Relaxed structures from a DFT study of Ru substituting for Ni at the (110) twin boundary in MnP-type NiSi

They can include metastable forms and reference structures, such as a clean host or a free molecule. Learned potentials proposed many of the starting structures, and made any amorphous part.

A periodic cell (Ni47RuSi48), relaxed in r2SCAN:
96
Lattice="10.2221 0 0 0 10.034 0 0 0 11.1379" pbc="T T T"
Si 0.918 4.198 0.445
Si 0.917 7.51 0.444
Si 0.904 0.837 0.481
Si 6.023 0.838 0.46
Si 6.018 4.19 0.458
Si 6.019 7.518 0.458
Ni 2.523 2.511 1.041
Ni 7.614 2.522 1.037
Ni 2.523 9.197 1.04
Ni 7.614 9.187 1.037
Ni 2.52 5.855 1.052
Ni 7.624 5.854 1.055
Ni 5.068 2.518 1.722
Ni 10.184 2.557 1.686
Ni 5.067 5.854 1.733
Ni 10.184 5.855 1.728
Ni 5.069 9.191 1.722
Ni 10.183 9.151 1.686
Si 3.485 0.838 2.306
Si 8.545 0.838 2.275
Si 3.467 4.181 2.319
Si 8.575 4.183 2.323
Si 3.467 7.528 2.319
Si 8.574 7.526 2.323
Si 1.657 2.517 3.23
Si 6.739 2.52 3.243
Si 1.64 5.855 3.248
Si 6.75 5.854 3.247
Si 1.659 9.193 3.228
Si 6.739 9.188 3.244
Ru 0.033 0.835 3.831
Ni 5.151 0.837 3.837
Ni 0.04 4.194 3.836
Ni 5.146 4.188 3.835
Ni 0.039 7.518 3.837
Ni 5.146 7.521 3.836
Ni 2.642 0.839 4.522
Ni 7.659 0.837 4.507
Ni 2.594 4.182 4.518
Ni 7.701 4.185 4.521
Ni 2.595 7.529 4.518
Ni 7.7 7.523 4.521
Si 4.195 2.514 5.112
Si 9.303 2.536 5.138
Si 4.192 5.854 5.107
Si 9.307 5.856 5.111
Si 4.195 9.196 5.113
Si 9.302 9.173 5.14
Si 6.026 0.837 6.043
Si 0.915 4.183 6.039
Si 6.018 4.18 6.034
Si 0.916 7.526 6.04
Si 6.018 7.529 6.034
Si 0.904 0.837 6.062
Ni 2.51 2.505 6.634
Ni 7.624 2.521 6.634
Ni 2.514 5.854 6.621
Ni 7.62 5.853 6.62
Ni 2.509 9.204 6.634
Ni 7.623 9.188 6.635
Ni 5.07 2.51 7.306
Ni 10.18 2.528 7.331
Ni 5.067 5.854 7.3
Ni 10.183 5.854 7.304
Ni 5.07 9.2 7.306
Ni 10.18 9.18 7.331
Si 3.469 0.838 7.896
Si 8.586 0.837 7.881
Si 3.468 4.181 7.887
Si 8.573 4.194 7.899
Si 3.468 7.528 7.887
Si 8.572 7.515 7.898
Si 1.64 2.515 8.833
Si 6.752 2.511 8.822
Si 1.649 5.854 8.812
Si 6.744 5.854 8.817
Si 1.64 9.194 8.832
Si 6.752 9.197 8.822
Ni 0.035 0.838 9.409
Ni 5.152 0.838 9.403
Ni 0.04 4.197 9.398
Ni 5.149 4.181 9.402
Ni 0.04 7.512 9.397
Ni 5.149 7.527 9.402
Ni 2.587 0.838 10.09
Ni 7.707 0.837 10.081
Ni 2.602 4.189 10.085
Ni 7.702 4.188 10.088
Ni 2.602 7.521 10.084
Ni 7.702 7.521 10.088
Si 4.198 2.51 10.665
Si 9.309 2.52 10.664
Si 4.201 5.854 10.672
Si 9.305 5.855 10.676
Si 4.199 9.2 10.664
Si 9.309 9.189 10.663

A periodic cell (Ni71RuSi72), relaxed in r2SCAN with the first 24 atoms held:
144
Lattice="5.5689 6.1081 0 -5.5689 6.1081 0 0 0 25.0817" pbc="T T T"
Ni -0.311 5.533 0.007
Ni -0.311 11.641 0.007
Si -0.963 3.313 0.412
Si -0.963 9.421 0.412
Si -1.763 7.01 0.972
Si 3.806 7.011 0.972
Ni 0.387 1.621 1.335
Ni -2.457 4.832 1.305
Ni 3.112 4.832 1.305
Ni 0.387 7.729 1.335
Si -4.619 5.471 1.932
Si 0.95 5.47 1.932
Si -1.834 2.417 23.15
Si -1.834 8.524 23.15
Ni -2.398 4.675 23.747
Ni 3.171 4.675 23.747
Ni 0.327 1.778 23.777
Ni 0.327 7.886 23.777
Si 1.022 3.957 24.109
Si 1.022 10.065 24.109
Si -3.747 6.367 24.67
Si 1.822 6.367 24.67
Ni -3.096 8.587 25.075
Ni 2.473 8.587 25.075
Si 1.889 3.083 2.236
Si 1.888 9.192 2.236
Ni -0.346 3.762 2.732
Ni -0.349 9.872 2.73
Ni -3.112 6.901 2.862
Ni 2.456 6.903 2.86
Si -0.906 1.536 3.27
Si -0.904 7.643 3.271
Si -1.852 5.167 3.631
Si 3.712 5.167 3.636
Ni -2.442 2.942 4.193
Ni -5.226 5.925 4.158
Ni 0.343 5.922 4.162
Ni -2.441 9.051 4.192
Si 0.942 3.665 4.65
Si 0.941 9.773 4.644
Si -3.714 7.344 5.088
Si 1.858 7.341 5.086
Ni -0.342 1.965 5.527
Ni -0.341 8.073 5.527
Ni -3.126 5.085 5.569
Ni 2.446 5.082 5.585
Si -0.927 5.803 6.071
Si 4.642 5.804 6.065
Si -1.861 3.369 6.457
Si -1.858 9.473 6.454
Ni 0.336 4.087 6.949
Ni 0.335 10.192 6.94
Ni -2.442 7.208 6.996
Ni 3.127 7.205 6.995
Si 0.928 1.826 7.441
Si 0.934 7.941 7.436
Si -3.731 5.504 7.858
Si 1.839 5.511 7.883
Ni -0.341 6.241 8.333
Ni 5.218 6.225 8.327
Ni 2.438 3.263 8.355
Ni 2.436 9.365 8.367
Si -0.939 4.012 8.881
Si -0.933 10.109 8.893
Si -1.875 7.648 9.256
Si 3.687 7.641 9.259
Ni 0.301 2.291 9.643
Ni 0.34 8.379 9.658
Ni -2.449 5.388 9.769
Ni 3.127 5.41 9.8
Si -4.7 6.059 10.279
Si 0.883 6.09 10.306
Si 1.844 3.708 10.614
Si 1.847 9.792 10.606
Ni -0.322 4.32 11.217
Ni 2.402 7.541 11.205
Ni -0.316 10.431 11.22
Ru -3.188 7.544 11.265
Si -1.01 2.143 11.57
Si -0.971 8.262 11.573
Si -1.776 5.822 12.114
Si 3.74 5.852 12.118
Ni -2.469 3.619 12.533
Ni 0.261 0.539 12.594
Ni 3.149 3.681 12.566
Ni 0.337 6.686 12.572
Si 1.005 2.77 12.946
Si 0.968 8.905 12.976
Si -3.789 5.221 13.494
Si 1.778 5.205 13.525
Ni -0.371 4.475 13.853
Ni 2.454 7.392 13.874
Ni -0.362 10.596 13.899
Ni -3.116 7.395 13.959
Si -0.935 6.744 14.484
Si 4.61 6.756 14.497
Si -1.883 3.033 14.788
Si -1.872 9.153 14.806
Ni 0.342 2.361 15.288
Ni 0.352 8.465 15.289
Ni -2.452 5.32 15.408
Ni 3.113 5.326 15.426
Si 0.898 4.585 15.818
Si 0.909 10.693 15.827
Si -3.724 7.054 16.203
Si 1.85 7.059 16.195
Ni -0.343 6.305 16.718
Ni 5.226 6.301 16.723
Ni 2.445 9.292 16.747
Ni 2.44 3.18 16.754
Si -0.939 2.451 17.203
Si -0.938 8.56 17.207
Si -1.854 4.887 17.638
Si 3.715 4.882 17.645
Ni 0.342 4.152 18.085
Ni -2.446 7.142 18.135
Ni 3.124 7.141 18.135
Ni 0.343 10.26 18.09
Si -4.642 6.423 18.627
Si 0.926 6.423 18.624
Si 1.86 2.752 19.015
Si 1.861 8.859 19.011
Ni -0.336 2.034 19.505
Ni -0.337 8.142 19.507
Ni -3.124 5.021 19.552
Ni 2.444 5.02 19.554
Si -0.927 4.292 19.994
Si -0.927 10.4 19.999
Si -1.842 6.722 20.435
Si 3.728 6.721 20.434
Ni -2.439 2.87 20.919
Ni -5.224 5.999 20.889
Ni 0.345 6 20.887
Ni -2.439 8.979 20.922
Si 0.934 2.116 21.45
Si 0.934 8.225 21.449
Si -3.689 4.589 21.811
Si 1.878 4.59 21.812
Ni -0.329 3.848 22.22
Ni -0.329 9.956 22.222
Ni -3.132 6.816 22.352
Ni 2.437 6.817 22.35
Si -0.895 6.137 22.845
Si 4.673 6.138 22.846

A periodic cell (Ni71RuSi72), relaxed in r2SCAN with the first 24 atoms held:
144
Lattice="5.5689 6.1081 0 -5.5689 6.1081 0 0 0 25.0817" pbc="T T T"
Ni -0.311 5.533 0.007
Ni -0.311 11.641 0.007
Si -0.963 3.313 0.412
Si -0.963 9.421 0.412
Si -1.763 7.01 0.972
Si 3.806 7.011 0.972
Ni 0.387 1.621 1.335
Ni -2.457 4.832 1.305
Ni 3.112 4.832 1.305
Ni 0.387 7.729 1.335
Si -4.619 5.471 1.932
Si 0.95 5.47 1.932
Si -1.834 2.417 23.15
Si -1.834 8.524 23.15
Ni -2.398 4.675 23.747
Ni 3.171 4.675 23.747
Ni 0.327 1.778 23.777
Ni 0.327 7.886 23.777
Si 1.022 3.957 24.109
Si 1.022 10.065 24.109
Si -3.747 6.367 24.67
Si 1.822 6.367 24.67
Ni -3.096 8.587 25.075
Ni 2.473 8.587 25.075
Si 1.89 3.083 2.237
Si 1.89 9.192 2.239
Ni -0.346 3.762 2.732
Ni -0.345 9.869 2.733
Ni -3.112 6.903 2.861
Ni 2.457 6.903 2.862
Si -0.905 1.537 3.272
Si -0.904 7.644 3.272
Si -1.851 5.168 3.632
Si 3.72 5.17 3.631
Ni -2.44 2.944 4.198
Ni -5.222 5.926 4.158
Ni 0.347 5.925 4.161
Ni -2.439 9.053 4.195
Si 0.945 3.665 4.647
Si 0.942 9.778 4.654
Si -3.711 7.345 5.085
Si 1.855 7.346 5.09
Ni -0.336 1.964 5.535
Ni -0.341 8.077 5.532
Ni -3.117 5.088 5.575
Ni 2.453 5.086 5.573
Si -0.919 5.808 6.072
Si 4.646 5.8 6.063
Si -1.848 3.373 6.459
Si -1.855 9.48 6.47
Ni 0.35 4.089 6.941
Ni -2.44 7.207 6.99
Ni 3.13 7.209 6.991
Ni 0.338 10.192 6.957
Si 0.935 1.838 7.449
Si 0.936 7.945 7.449
Si -3.72 5.505 7.869
Si 1.849 5.508 7.867
Ni -0.334 6.238 8.337
Ni 5.224 6.242 8.311
Ni 2.444 3.251 8.375
Ni 2.462 9.361 8.366
Si -0.905 4.008 8.894
Si -0.924 10.111 8.922
Si -1.882 7.636 9.247
Si 3.696 7.64 9.261
Ni 0.335 2.273 9.687
Ni 0.341 8.348 9.667
Ni -2.414 5.412 9.774
Ni 3.113 5.426 9.775
Si -4.648 6.092 10.251
Si 0.895 6.084 10.302
Si 1.853 3.702 10.626
Si 1.902 9.8 10.601
Ni -0.322 4.333 11.242
Ni -3.18 7.527 11.188
Ni 2.402 7.551 11.199
Ru -0.28 10.424 11.281
Si -1.021 2.157 11.572
Si -1.058 8.211 11.566
Si -1.84 5.833 12.127
Si 3.705 5.858 12.139
Ni 0.296 6.669 12.547
Ni 0.306 0.598 12.559
Ni -2.453 3.621 12.561
Ni 3.049 3.593 12.591
Si 0.93 8.925 12.921
Si 0.94 2.787 12.986
Si -3.838 5.196 13.485
Si 1.746 5.202 13.53
Ni 2.448 7.393 13.827
Ni -0.392 4.488 13.897
Ni -3.117 7.373 13.855
Ni -0.411 10.628 13.961
Si -0.954 6.75 14.468
Si 4.605 6.769 14.479
Si -1.897 3.027 14.796
Si -1.903 9.132 14.804
Ni 0.338 2.352 15.303
Ni 0.337 8.454 15.275
Ni -2.463 5.32 15.395
Ni 3.1 5.328 15.416
Si 0.901 4.581 15.832
Si 0.913 10.688 15.825
Si -3.716 7.051 16.186
Si 1.845 7.057 16.179
Ni -0.351 6.305 16.711
Ni 5.219 6.299 16.714
Ni 2.433 9.278 16.747
Ni 2.432 3.168 16.76
Si -0.952 2.448 17.21
Si -0.947 8.554 17.201
Si -1.865 4.885 17.629
Si 3.707 4.878 17.639
Ni 0.334 4.149 18.085
Ni -2.452 7.137 18.138
Ni 3.114 7.135 18.131
Ni 0.337 10.255 18.079
Si -4.649 6.418 18.621
Si 0.919 6.419 18.619
Si 1.854 2.748 19.017
Si 1.854 8.856 19.012
Ni -0.342 2.028 19.503
Ni -3.13 5.019 19.549
Ni -0.342 8.138 19.503
Ni 2.44 5.02 19.552
Si -0.933 4.288 19.994
Si -0.929 10.397 19.994
Si -1.847 6.718 20.434
Si 3.723 6.718 20.433
Ni -2.443 2.868 20.918
Ni -5.228 5.998 20.887
Ni 0.34 5.996 20.884
Ni -2.442 8.977 20.921
Si 0.93 2.114 21.448
Si 0.929 8.222 21.447
Si -3.692 4.589 21.809
Si 1.876 4.589 21.81
Ni -0.331 3.847 22.219
Ni -0.33 9.955 22.221
Ni 2.435 6.817 22.35
Ni -3.134 6.816 22.352
Si -0.897 6.137 22.844
Si 4.672 6.138 22.845

A periodic cell (Ni71RuSi72), relaxed in r2SCAN with the first 24 atoms held:
144
Lattice="5.5689 6.1081 0 -5.5689 6.1081 0 0 0 25.0817" pbc="T T T"
Ni -0.311 5.533 0.007
Ni -0.311 11.641 0.007
Si -0.963 3.313 0.412
Si -0.963 9.421 0.412
Si -1.763 7.01 0.972
Si 3.806 7.011 0.972
Ni 0.387 1.621 1.335
Ni -2.457 4.832 1.305
Ni 3.112 4.832 1.305
Ni 0.387 7.729 1.335
Si -4.619 5.471 1.932
Si 0.95 5.47 1.932
Si -1.834 2.417 23.15
Si -1.834 8.524 23.15
Ni -2.398 4.675 23.747
Ni 3.171 4.675 23.747
Ni 0.327 1.778 23.777
Ni 0.327 7.886 23.777
Si 1.022 3.957 24.109
Si 1.022 10.065 24.109
Si -3.747 6.367 24.67
Si 1.822 6.367 24.67
Ni -3.096 8.587 25.075
Ni 2.473 8.587 25.075
Si 1.891 3.083 2.238
Si 1.891 9.189 2.239
Ni -0.344 3.76 2.735
Ni -0.347 9.872 2.727
Ni -3.111 6.899 2.862
Ni 2.457 6.9 2.861
Si -0.903 1.534 3.273
Si -0.902 7.643 3.27
Si -1.851 5.166 3.633
Si 3.719 5.168 3.635
Ni -2.44 2.941 4.199
Ni -5.224 5.923 4.161
Ni 0.346 5.921 4.162
Ni -2.436 9.05 4.192
Si 0.944 9.773 4.641
Si 0.947 3.667 4.654
Si -3.713 7.347 5.088
Si 1.856 7.342 5.085
Ni -0.338 1.971 5.53
Ni -0.337 8.071 5.527
Ni -3.123 5.09 5.572
Ni 2.45 5.089 5.581
Si -0.931 5.809 6.068
Si 4.649 5.803 6.074
Si -1.859 3.375 6.461
Si -1.853 9.477 6.451
Ni 0.333 4.095 6.949
Ni 0.352 10.185 6.931
Ni -2.436 7.215 6.998
Ni 3.132 7.218 6.985
Si 0.933 1.837 7.443
Si 0.928 7.931 7.449
Si -3.722 5.507 7.878
Si 1.842 5.513 7.881
Ni -0.355 6.223 8.334
Ni 5.259 6.243 8.312
Ni 2.449 3.223 8.361
Ni 2.442 9.356 8.371
Si -0.923 4.004 8.907
Si -0.885 10.07 8.875
Si -1.89 7.615 9.268
Si 3.684 7.645 9.267
Ni 0.312 2.256 9.682
Ni 0.329 8.344 9.685
Ni -2.446 5.397 9.802
Ru 3.149 5.376 9.857
Si -4.712 6.065 10.305
Si 0.872 6.064 10.313
Si 1.785 3.654 10.631
Si 1.843 9.793 10.61
Ni -3.185 7.522 11.21
Ni -0.362 4.324 11.253
Ni 2.371 7.578 11.253
Ni -0.274 10.403 11.301
Si -1.03 2.148 11.587
Si -1.039 8.25 11.568
Si -1.841 5.843 12.133
Si 3.768 5.868 12.177
Ni 3.103 3.65 12.533
Ni 0.322 0.593 12.577
Ni -2.473 3.625 12.553
Ni 0.287 6.679 12.556
Si 0.95 8.909 12.94
Si 0.97 2.817 12.958
Si -3.805 5.204 13.525
Si 1.757 5.22 13.529
Ni -0.392 4.494 13.889
Ni -3.121 7.392 13.863
Ni 2.45 7.397 13.869
Ni -0.385 10.613 13.901
Si -0.961 6.759 14.479
Si 4.61 6.757 14.489
Si -1.894 3.036 14.797
Si -1.896 9.147 14.781
Ni 0.344 2.355 15.276
Ni 0.341 8.465 15.28
Ni -2.458 5.325 15.42
Ni 3.109 5.326 15.425
Si 0.901 4.582 15.823
Si 0.906 10.69 15.829
Si -3.722 7.056 16.187
Si 1.844 7.061 16.186
Ni 2.438 3.174 16.746
Ni -0.348 6.305 16.713
Ni 5.221 6.301 16.717
Ni 2.439 9.284 16.754
Si -0.942 2.45 17.201
Si -0.942 8.559 17.2
Si -1.857 4.884 17.642
Si 3.71 4.878 17.644
Ni 0.34 4.152 18.083
Ni -2.45 7.142 18.131
Ni 3.119 7.138 18.128
Ni 0.339 10.258 18.086
Si -4.646 6.422 18.622
Si 0.921 6.422 18.621
Si 1.858 2.752 19.012
Si 1.859 8.858 19.014
Ni -0.338 2.033 19.502
Ni -0.339 8.142 19.503
Ni -3.127 5.022 19.553
Ni 2.441 5.023 19.553
Si -0.928 4.291 19.995
Si -0.929 10.4 19.996
Si -1.843 6.722 20.432
Si 3.725 6.723 20.432
Ni -2.44 2.87 20.92
Ni -5.226 5.999 20.886
Ni 0.343 5.999 20.887
Ni -2.441 8.979 20.919
Si 0.932 2.116 21.447
Si 0.933 8.224 21.448
Si -3.691 4.59 21.811
Si 1.877 4.59 21.811
Ni -0.33 3.848 22.221
Ni -0.33 9.956 22.22
Ni -3.133 6.816 22.35
Ni 2.437 6.817 22.35
Si -0.897 6.138 22.845
Si 4.673 6.138 22.845

A periodic cell (Ni71RuSi72), relaxed in r2SCAN with the first 24 atoms held:
144
Lattice="5.5689 6.1081 0 -5.5689 6.1081 0 0 0 25.0817" pbc="T T T"
Ni -0.311 5.533 0.007
Ni -0.311 11.641 0.007
Si -0.963 3.313 0.412
Si -0.963 9.421 0.412
Si -1.763 7.01 0.972
Si 3.806 7.011 0.972
Ni 0.387 1.621 1.335
Ni -2.457 4.832 1.305
Ni 3.112 4.832 1.305
Ni 0.387 7.729 1.335
Si -4.619 5.471 1.932
Si 0.95 5.47 1.932
Si -1.834 2.417 23.15
Si -1.834 8.524 23.15
Ni -2.398 4.675 23.747
Ni 3.171 4.675 23.747
Ni 0.327 1.778 23.777
Ni 0.327 7.886 23.777
Si 1.022 3.957 24.109
Si 1.022 10.065 24.109
Si -3.747 6.367 24.67
Si 1.822 6.367 24.67
Ni -3.096 8.587 25.075
Ni 2.473 8.587 25.075
Si 1.888 3.083 2.237
Si 1.892 9.19 2.24
Ni -0.349 3.762 2.728
Ni -0.346 9.87 2.729
Ni -3.114 6.903 2.861
Ni 2.458 6.9 2.865
Si -0.903 1.537 3.277
Si -0.906 7.641 3.27
Si -1.853 5.167 3.63
Si 3.721 5.169 3.633
Ni -2.441 2.943 4.2
Ni -5.222 5.925 4.163
Ni 0.343 5.921 4.163
Ni -2.443 9.05 4.193
Si 0.942 3.662 4.642
Si 0.943 9.778 4.646
Si -3.714 7.345 5.096
Si 1.853 7.347 5.091
Ni -0.339 1.964 5.545
Ni -0.346 8.08 5.521
Ni -3.119 5.087 5.572
Ni 2.449 5.091 5.567
Si -0.929 5.81 6.067
Si 4.638 5.809 6.073
Si -1.861 3.367 6.465
Si -1.855 9.48 6.453
Ni 0.343 4.099 6.917
Ni 0.341 10.201 6.943
Ni -2.441 7.201 6.997
Ni 3.11 7.203 7.007
Si 0.909 7.939 7.444
Si 0.921 1.845 7.476
Si -3.717 5.5 7.865
Si 1.835 5.501 7.875
Ni -0.351 6.222 8.339
Ni 5.224 6.197 8.325
Ni 2.481 3.266 8.356
Ni 2.425 9.357 8.358
Si -0.928 3.99 8.878
Si -0.925 10.109 8.9
Si -1.896 7.633 9.27
Si 3.662 7.648 9.276
Ni 0.329 8.372 9.676
Ru 0.341 2.232 9.79
Ni -2.428 5.392 9.789
Ni 3.133 5.435 9.784
Si -4.641 6.032 10.292
Si 0.87 6.08 10.298
Si 1.909 3.735 10.63
Si 1.861 9.779 10.607
Ni 2.354 7.527 11.228
Ni -0.308 10.422 11.246
Ni -0.306 4.34 11.297
Ni -3.112 7.494 11.258
Si -1.104 2.134 11.636
Si -1.005 8.243 11.57
Si -1.812 5.823 12.142
Si 3.741 5.823 12.111
Ni 0.309 0.585 12.531
Ni -2.498 3.62 12.569
Ni 3.116 3.62 12.563
Ni 0.317 6.666 12.559
Si 0.97 2.791 12.923
Si 0.941 8.893 12.977
Si -3.818 5.218 13.512
Si 1.768 5.199 13.511
Ni -0.381 4.48 13.889
Ni -3.111 7.391 13.865
Ni 2.453 7.387 13.866
Ni -0.391 10.597 13.888
Si -0.943 6.746 14.48
Si 4.63 6.754 14.466
Si -1.887 3.026 14.798
Si -1.885 9.132 14.803
Ni 0.347 2.35 15.29
Ni 0.344 8.458 15.296
Ni -2.455 5.319 15.405
Ni 3.117 5.323 15.399
Si 0.909 4.58 15.818
Si 0.907 10.687 15.818
Si 1.854 7.05 16.188
Si -3.715 7.051 16.184
Ni 2.438 3.17 16.749
Ni -0.343 6.299 16.715
Ni 5.227 6.3 16.708
Ni 2.441 9.28 16.748
Si -0.941 2.445 17.205
Si -0.945 8.555 17.208
Si -1.857 4.88 17.634
Si 3.712 4.881 17.632
Ni 0.341 4.146 18.078
Ni -2.449 7.134 18.133
Ni 3.123 7.135 18.131
Ni 0.342 10.256 18.081
Si -4.646 6.418 18.62
Si 0.925 6.418 18.623
Si 1.86 2.748 19.013
Si 1.86 8.856 19.012
Ni -0.337 2.031 19.505
Ni -3.125 5.019 19.549
Ni 2.444 5.018 19.549
Ni -0.337 8.138 19.504
Si -0.926 4.289 19.992
Si -0.926 10.397 19.992
Si -1.842 6.718 20.433
Si 3.725 6.719 20.432
Ni -2.439 2.87 20.92
Ni -5.225 5.997 20.886
Ni 0.344 5.997 20.886
Ni -2.439 8.977 20.919
Si 0.934 2.114 21.448
Si 0.933 8.222 21.448
Si -3.69 4.589 21.809
Si 1.88 4.589 21.81
Ni -0.328 3.846 22.218
Ni -0.329 9.954 22.219
Ni -3.132 6.815 22.35
Ni 2.437 6.816 22.35
Si -0.895 6.137 22.845
Si 4.674 6.137 22.844

A periodic cell (Ni71RuSi72), relaxed in r2SCAN with the first 24 atoms held:
144
Lattice="5.5689 6.1081 0 -5.5689 6.1081 0 0 0 25.0817" pbc="T T T"
Ni -0.311 5.533 0.007
Ni -0.311 11.641 0.007
Si -0.963 3.313 0.412
Si -0.963 9.421 0.412
Si -1.763 7.01 0.972
Si 3.806 7.011 0.972
Ni 0.387 1.621 1.335
Ni -2.457 4.832 1.305
Ni 3.112 4.832 1.305
Ni 0.387 7.729 1.335
Si -4.619 5.471 1.932
Si 0.95 5.47 1.932
Si -1.834 2.417 23.15
Si -1.834 8.524 23.15
Ni -2.398 4.675 23.747
Ni 3.171 4.675 23.747
Ni 0.327 1.778 23.777
Ni 0.327 7.886 23.777
Si 1.022 3.957 24.109
Si 1.022 10.065 24.109
Si -3.747 6.367 24.67
Si 1.822 6.367 24.67
Ni -3.096 8.587 25.075
Ni 2.473 8.587 25.075
Si 1.89 3.083 2.238
Si 1.889 9.191 2.237
Ni -0.344 3.759 2.733
Ni -0.346 9.868 2.732
Ni -3.111 6.899 2.861
Ni 2.457 6.899 2.861
Si -0.904 1.531 3.27
Si -0.902 7.64 3.272
Si -1.85 5.165 3.632
Si 3.714 5.164 3.636
Ni -2.44 2.939 4.193
Ni -5.226 5.917 4.162
Ni 0.347 5.918 4.162
Ni -2.44 9.047 4.194
Si 0.943 9.768 4.649
Si 0.944 3.662 4.652
Si -3.711 7.336 5.083
Si 1.862 7.335 5.086
Ni -0.34 1.959 5.527
Ni -0.338 8.066 5.529
Ni -3.12 5.078 5.574
Ni 2.45 5.077 5.586
Si -0.921 5.79 6.067
Si 4.647 5.795 6.073
Si -1.86 3.356 6.458
Si -1.859 9.463 6.46
Ni 0.342 4.075 6.952
Ni -2.441 7.189 6.99
Ni 3.128 7.191 6.999
Ni 0.337 10.181 6.951
Si 0.927 1.81 7.435
Si 0.938 7.921 7.434
Si -3.723 5.489 7.876
Si 1.86 5.484 7.906
Ni -0.333 6.217 8.322
Ni 5.223 6.211 8.34
Ni 2.439 3.229 8.364
Ni 2.443 9.341 8.368
Si -0.941 3.992 8.883
Si -0.935 10.095 8.898
Si -1.862 7.623 9.24
Si 3.675 7.602 9.264
Ni 0.314 2.251 9.648
Ni 0.351 8.364 9.647
Ni -2.432 5.405 9.787
Ni 3.126 5.369 9.854
Si -4.661 6.088 10.289
Si 0.889 6.091 10.305
Si 1.774 3.679 10.582
Si 1.846 9.805 10.606
Ni -0.368 4.34 11.199
Ni -3.139 7.507 11.167
Ni 2.414 7.548 11.209
Ni -0.283 10.457 11.184
Si -0.972 8.243 11.537
Si -1.003 2.162 11.556
Si -1.812 5.858 12.123
Si 3.781 5.898 12.165
Ni -2.467 3.638 12.532
Ru 3.094 3.649 12.526
Ni 0.33 0.601 12.552
Ni 0.32 6.702 12.555
Si 0.917 2.818 13.011
Si 0.961 8.928 12.966
Si -3.783 5.227 13.522
Si 1.723 5.264 13.544
Ni -0.417 4.52 13.898
Ni -3.103 7.391 13.86
Ni 2.462 7.428 13.871
Ni -0.338 10.633 13.916
Si -0.933 6.768 14.482
Si 4.632 6.78 14.482
Si -1.9 3.063 14.799
Si -1.872 9.147 14.798
Ni 0.332 2.376 15.305
Ni 0.351 8.484 15.299
Ni 3.11 5.343 15.397
Ni -2.448 5.358 15.424
Si 0.891 4.602 15.834
Si 0.924 10.718 15.836
Si -3.719 7.081 16.19
Si 1.853 7.069 16.191
Ni 2.438 3.193 16.744
Ni -0.346 6.325 16.731
Ni 5.223 6.317 16.714
Ni 2.437 9.299 16.758
Si -0.95 2.466 17.217
Si -0.947 8.578 17.211
Si -1.859 4.9 17.646
Si 3.708 4.898 17.632
Ni 0.338 4.165 18.09
Ni 3.12 7.149 18.137
Ni -2.448 7.154 18.138
Ni 0.34 10.273 18.09
Si -4.644 6.436 18.622
Si 0.928 6.433 18.628
Si 1.858 2.764 19.013
Si 1.858 8.87 19.016
Ni -0.339 2.044 19.511
Ni -0.338 8.149 19.506
Ni -3.129 5.032 19.558
Ni 2.443 5.03 19.554
Si -0.932 4.301 19.998
Si -0.931 10.407 19.996
Si -1.842 6.728 20.436
Si 3.726 6.729 20.436
Ni -2.442 2.879 20.923
Ni -5.227 6.005 20.885
Ni 0.344 6.005 20.889
Ni -2.44 8.985 20.92
Si 0.934 2.121 21.451
Si 0.932 8.229 21.45
Si -3.695 4.595 21.813
Si 1.877 4.594 21.812
Ni -0.33 3.85 22.221
Ni -0.332 9.959 22.22
Ni -3.133 6.819 22.35
Ni 2.435 6.82 22.35
Si -0.897 6.139 22.847
Si 4.672 6.139 22.845
